Relaxed structures: I41/amd Sn(110) on Pm-3m NdHg(110)

6 cells of Sn(110) on 4 of NdHg(110), with [001] along [1-11]; the film is strained by +4.5% and −0.9% in the plane and −1.0% along its normal. The learned potential PET-MAD placed the film on the substrate, for up to three pairs of terminations. DFT then relaxed up to 6 Å on each side of the interface, with the rest of the substrate held and the rest of the film rigid, and the same atoms of each slab alone.

The interface (Hg20Nd20Sn36), relaxed in r2SCAN+rVV10:
76
Lattice="3.8 5.3741 0 -11.4001 5.3741 0 0 0 38.4" pbc="T T F"
Nd -7.604 5.356 7.275
Nd -3.804 5.356 7.275
Nd -0.004 5.356 7.275
Nd -7.604 10.73 7.275
Hg -1.904 2.67 7.52
Hg -9.504 8.044 7.52
Hg -5.704 8.044 7.52
Hg -1.904 8.044 7.52
Hg -9.491 5.372 9.971
Hg -5.691 5.372 9.971
Hg -1.891 5.372 9.971
Hg 1.909 5.372 9.971
Nd -3.799 2.682 10.255
Nd 0.001 2.682 10.255
Nd -7.599 8.056 10.255
Nd -3.799 8.056 10.255
Nd 0 0 12.98
Hg -5.7 2.687 12.98
Hg -1.9 2.687 12.98
Hg 1.9 2.687 12.98
Nd -7.6 5.374 12.98
Nd -3.8 5.374 12.98
Nd 0 5.374 12.98
Hg -5.7 8.061 12.98
Nd 0.005 2.734 15.59
Hg -9.334 5.494 15.596
Nd -7.553 8.253 15.565
Nd -3.896 2.772 15.665
Hg -5.793 5.422 15.684
Hg 1.695 5.48 15.714
Nd -3.795 7.971 15.685
Hg -1.879 5.367 15.984
Hg -1.866 2.633 18.087
Hg -9.283 8.031 18.081
Nd 0.052 0.091 18.159
Hg -5.871 8.037 18.15
Hg -1.896 7.945 18.289
Nd -7.631 5.33 18.364
Nd 0.141 5.119 18.69
Nd -3.873 5.271 18.778
Sn -3.34 2.47 20.604
Sn -3.968 8.472 20.582
Sn 1.036 1.705 20.702
Sn -6.067 6.459 20.937
Sn 2.675 4.789 20.968
Sn -1.72 5.804 21.085
Sn 0.179 3.904 22.474
Sn -4.251 4.655 22.468
Sn -8.664 5.478 22.505
Sn -6.999 8.594 22.823
Sn -1.866 1.494 23.067
Sn -2.512 7.826 23.088
Sn 2.054 3.048 24.756
Sn -2.264 4.11 24.791
Sn -6.67 5.04 24.815
Sn -11.003 5.921 24.839
Sn -0.479 6.543 24.833
Sn -4.95 7.477 24.806
Sn -0.993 2.241 26.895
Sn -5.426 3.137 26.895
Sn 0.907 4.928 26.895
Sn -3.526 5.824 26.895
Sn -7.959 6.719 26.895
Sn -6.059 9.406 26.895
Sn 1.216 1.783 28.95
Sn -3.218 2.679 28.95
Sn 3.116 4.47 28.95
Sn -1.318 5.366 28.95
Sn -5.751 6.262 28.95
Sn -3.851 8.949 28.95
Sn -1.917 0.909 30.94
Sn -0.017 3.596 30.94
Sn -4.45 4.492 30.94
Sn -8.884 5.387 30.94
Sn -2.55 7.178 30.94
Sn -6.984 8.074 30.94

The strained slab of I41/amd Sn(110) alone (Sn36), relaxed in r2SCAN+rVV10:
36
Lattice="3.8 5.3741 0 -11.4001 5.3741 0 0 0 24" pbc="T T F"
Sn 0.683 1.676 6.924
Sn -3.755 2.567 6.926
Sn 2.581 4.363 6.925
Sn -1.852 5.258 6.921
Sn -6.285 6.154 6.925
Sn -4.381 8.846 6.922
Sn -1.823 1.301 8.797
Sn 0.074 3.988 8.795
Sn -4.359 4.88 8.796
Sn -8.79 5.781 8.799
Sn -2.462 7.566 8.797
Sn -6.886 8.469 8.794
Sn 0.159 0.357 10.945
Sn 2.064 3.047 10.941
Sn -2.372 3.941 10.943
Sn -6.801 4.84 10.943
Sn -0.473 6.627 10.943
Sn -4.904 7.526 10.943
Sn -0.714 2.429 13.005
Sn -5.147 3.325 13.005
Sn 1.186 5.116 13.005
Sn -3.247 6.012 13.005
Sn -7.68 6.908 13.005
Sn -5.78 9.595 13.005
Sn -2.939 2.867 15.06
Sn -7.372 3.763 15.06
Sn -1.039 5.554 15.06
Sn -5.472 6.45 15.06
Sn -9.906 7.346 15.06
Sn -8.006 10.033 15.06
Sn -1.638 1.097 17.05
Sn 0.262 3.784 17.05
Sn -4.172 4.68 17.05
Sn -8.605 5.576 17.05
Sn -2.272 7.367 17.05
Sn -6.705 8.263 17.05
